Relaxed structures from a DFT study of C2 adsorbed on Ir(111)

They can include metastable forms and reference structures, such as a clean host or a free molecule. Learned potentials proposed many of the starting structures, and made any amorphous part.

A slab (C2Ir96), relaxed in rev-vdW-DF2 with the first 64 atoms held:
98
Lattice="10.9144 0 0 -5.4572 9.4522 0 0 0 27.5" pbc="T T F"
Ir 1.364 0.788 6
Ir 4.093 0.788 6
Ir 6.822 0.788 6
Ir 9.55 0.788 6
Ir 0 3.151 6
Ir 2.729 3.151 6
Ir 5.457 3.151 6
Ir 8.186 3.151 6
Ir -1.364 5.514 6
Ir 1.364 5.514 6
Ir 4.093 5.514 6
Ir 6.822 5.514 6
Ir -2.729 7.877 6
Ir 0 7.877 6
Ir 2.729 7.877 6
Ir 5.457 7.877 6
Ir 0 0 8.228
Ir 2.729 0 8.228
Ir 5.457 0 8.228
Ir 8.186 0 8.228
Ir -1.364 2.363 8.228
Ir 1.364 2.363 8.228
Ir 4.093 2.363 8.228
Ir 6.822 2.363 8.228
Ir -2.729 4.726 8.228
Ir 0 4.726 8.228
Ir 2.729 4.726 8.228
Ir 5.457 4.726 8.228
Ir -4.093 7.089 8.228
Ir -1.364 7.089 8.228
Ir 1.364 7.089 8.228
Ir 4.093 7.089 8.228
Ir 0 1.575 10.456
Ir 2.729 1.575 10.456
Ir 5.457 1.575 10.456
Ir 8.186 1.575 10.456
Ir -1.364 3.938 10.456
Ir 1.364 3.938 10.456
Ir 4.093 3.938 10.456
Ir 6.822 3.938 10.456
Ir -2.729 6.301 10.456
Ir 0 6.301 10.456
Ir 2.729 6.301 10.456
Ir 5.457 6.301 10.456
Ir -4.093 8.665 10.456
Ir -1.364 8.665 10.456
Ir 1.364 8.665 10.456
Ir 4.093 8.665 10.456
Ir 1.364 0.788 12.684
Ir 4.093 0.788 12.684
Ir 6.822 0.788 12.684
Ir 9.55 0.788 12.684
Ir 0 3.151 12.684
Ir 2.729 3.151 12.684
Ir 5.457 3.151 12.684
Ir 8.186 3.151 12.684
Ir -1.364 5.514 12.684
Ir 1.364 5.514 12.684
Ir 4.093 5.514 12.684
Ir 6.822 5.514 12.684
Ir -2.729 7.877 12.684
Ir 0 7.877 12.684
Ir 2.729 7.877 12.684
Ir 5.457 7.877 12.684
Ir 5.462 0.039 14.94
Ir -1.355 2.36 14.891
Ir 1.369 2.36 14.893
Ir 4.101 2.368 14.902
Ir 6.828 2.361 14.898
Ir -2.722 4.727 14.886
Ir 0.002 4.738 14.89
Ir 2.728 4.732 14.883
Ir 5.46 4.716 14.873
Ir -1.364 7.101 14.894
Ir 1.369 7.102 14.898
Ir 4.111 7.068 14.924
Ir 6.809 7.064 14.928
Ir -2.728 9.449 14.904
Ir 2.734 9.447 14.908
Ir 5.46 9.436 14.893
Ir 2.688 1.537 17.082
Ir 8.261 1.529 17.084
Ir 0.016 1.555 17.077
Ir -1.324 3.935 17.074
Ir 1.349 3.933 17.072
Ir 3.951 3.93 17.115
Ir 6.989 3.905 17.109
Ir -2.675 6.312 17.075
Ir 0.009 6.306 17.075
Ir 2.691 6.32 17.074
Ir -4.089 8.635 17.087
Ir 4.119 8.634 17.091
Ir -1.351 8.678 17.084
Ir 1.37 8.675 17.088
Ir 5.472 6.265 17.245
Ir 5.475 1.557 17.262
C 5.455 3.197 18.436
C 5.483 4.591 18.402

A slab (C2Ir96), relaxed in rev-vdW-DF2 with the first 64 atoms held:
98
Lattice="10.9144 0 0 -5.4572 9.4522 0 0 0 27.5" pbc="T T F"
Ir 1.364 0.788 6
Ir 4.093 0.788 6
Ir 6.822 0.788 6
Ir 9.55 0.788 6
Ir 0 3.151 6
Ir 2.729 3.151 6
Ir 5.457 3.151 6
Ir 8.186 3.151 6
Ir -1.364 5.514 6
Ir 1.364 5.514 6
Ir 4.093 5.514 6
Ir 6.822 5.514 6
Ir -2.729 7.877 6
Ir 0 7.877 6
Ir 2.729 7.877 6
Ir 5.457 7.877 6
Ir 0 0 8.228
Ir 2.729 0 8.228
Ir 5.457 0 8.228
Ir 8.186 0 8.228
Ir -1.364 2.363 8.228
Ir 1.364 2.363 8.228
Ir 4.093 2.363 8.228
Ir 6.822 2.363 8.228
Ir -2.729 4.726 8.228
Ir 0 4.726 8.228
Ir 2.729 4.726 8.228
Ir 5.457 4.726 8.228
Ir -4.093 7.089 8.228
Ir -1.364 7.089 8.228
Ir 1.364 7.089 8.228
Ir 4.093 7.089 8.228
Ir 0 1.575 10.456
Ir 2.729 1.575 10.456
Ir 5.457 1.575 10.456
Ir 8.186 1.575 10.456
Ir -1.364 3.938 10.456
Ir 1.364 3.938 10.456
Ir 4.093 3.938 10.456
Ir 6.822 3.938 10.456
Ir -2.729 6.301 10.456
Ir 0 6.301 10.456
Ir 2.729 6.301 10.456
Ir 5.457 6.301 10.456
Ir -4.093 8.665 10.456
Ir -1.364 8.665 10.456
Ir 1.364 8.665 10.456
Ir 4.093 8.665 10.456
Ir 1.364 0.788 12.684
Ir 4.093 0.788 12.684
Ir 6.822 0.788 12.684
Ir 9.55 0.788 12.684
Ir 0 3.151 12.684
Ir 2.729 3.151 12.684
Ir 5.457 3.151 12.684
Ir 8.186 3.151 12.684
Ir -1.364 5.514 12.684
Ir 1.364 5.514 12.684
Ir 4.093 5.514 12.684
Ir 6.822 5.514 12.684
Ir -2.729 7.877 12.684
Ir 0 7.877 12.684
Ir 2.729 7.877 12.684
Ir 5.457 7.877 12.684
Ir -1.359 2.358 14.891
Ir 1.364 2.357 14.891
Ir 4.097 2.36 14.899
Ir 6.827 2.359 14.902
Ir -2.717 4.729 14.9
Ir 0.006 4.731 14.898
Ir 2.727 4.727 14.9
Ir 5.46 4.726 14.888
Ir -4.081 7.089 14.901
Ir -1.342 7.089 14.927
Ir 1.351 7.085 14.93
Ir 4.088 7.088 14.903
Ir -5.455 9.45 14.896
Ir -2.725 9.449 14.893
Ir 0.004 9.439 14.904
Ir 2.727 9.445 14.893
Ir 0.005 1.567 17.076
Ir 2.732 1.573 17.074
Ir 5.465 1.626 17.077
Ir 8.204 1.565 17.077
Ir -1.357 3.919 17.072
Ir 1.379 3.91 17.074
Ir 4.106 3.932 17.08
Ir 6.838 3.932 17.081
Ir -2.772 6.275 17.088
Ir 2.797 6.269 17.092
Ir 5.472 6.298 17.077
Ir -4.077 8.662 17.075
Ir 4.097 8.663 17.074
Ir -1.41 8.719 17.185
Ir 1.424 8.709 17.176
Ir 0.023 6.172 17.291
C 0.004 8.095 18.443
C 0.003 6.886 19.092
